Relaxed point defects in LaMoS3 (R-3)

Each is one defect in a periodic cell, named by the atoms that it adds and removes. Nearby atoms may have rearranged, and its site needn't be the most stable one. Unless it was free, the lattice is the bulk crystal's, which may come from another functional.

One Mo vacancy (La14Mo13S42), relaxed in r2SCAN:
69
Lattice="3.5287 10.1864 -6.5927 -7.0573 8.1491 6.5927 7.0573 20.3727 6.5927" pbc="T T T"
S 1.097 10.286 -1.849
S 4.719 16.417 -1.753
S 1.274 5.997 -1.743
S 1.028 14.233 -1.743
S 1.282 18.275 -1.694
S 4.648 20.313 -1.697
Mo -0.038 12.226 -1.25
Mo 3.545 18.336 -1.178
Mo 7.049 24.433 -1.178
La 3.529 10.186 -0.261
La 0.008 8.126 -0.241
La 3.505 14.265 -0.241
La -0.022 20.34 -0.131
La 7.057 20.373 -0.087
La 3.512 22.413 -0.03
La -0.016 4.032 0.061
La -0.029 16.334 0.061
Mo 0.013 12.187 0.944
Mo 3.541 18.318 1.019
Mo 7.036 24.446 1.019
S -1.024 1.671 1.151
S -1.569 18.386 1.151
S 9.65 28.837 1.151
S 2.396 8.099 1.416
S 2.287 12.211 1.416
S -1.256 6.177 1.54
S -1.066 10.205 1.499
S -1.155 14.11 1.525
S 2.449 16.334 1.54
S 2.362 20.254 1.543
S -1.056 22.504 1.525
S 2.282 24.533 1.499
S 5.864 26.383 1.54
S 5.794 18.349 1.589
S 5.936 22.479 1.589
S -2.399 16.18 4.743
S -2.227 20.391 4.743
S -2.36 12.276 4.843
S 1.272 14.189 4.84
S 1.134 22.377 4.843
S 4.595 28.475 4.84
S 4.754 32.576 4.843
S 4.6 16.236 4.899
S 1.227 18.478 4.85
S 4.704 24.569 4.899
S 1.257 26.465 4.896
S 1.153 30.639 4.896
S 5.036 20.323 4.998
Mo -3.512 14.226 5.343
Mo 0.021 20.404 5.343
Mo 3.52 26.499 5.415
Mo 7.057 20.373 6.111
La 0.016 16.317 6.352
La 3.568 22.407 6.462
La 3.511 34.669 6.462
La 0.006 24.431 6.563
La 3.54 30.572 6.563
La 3.574 18.343 6.654
Mo -3.503 14.29 7.536
Mo -0.038 20.38 7.536
Mo 3.538 26.504 7.612
S -1.154 18.398 8.009
S 2.211 20.43 8.118
S -1.215 22.306 8.092
S 2.451 24.515 8.136
S 2.245 32.648 8.136
S 2.385 28.44 8.181
S 1.054 26.796 11.591
S 0.967 30.297 11.591
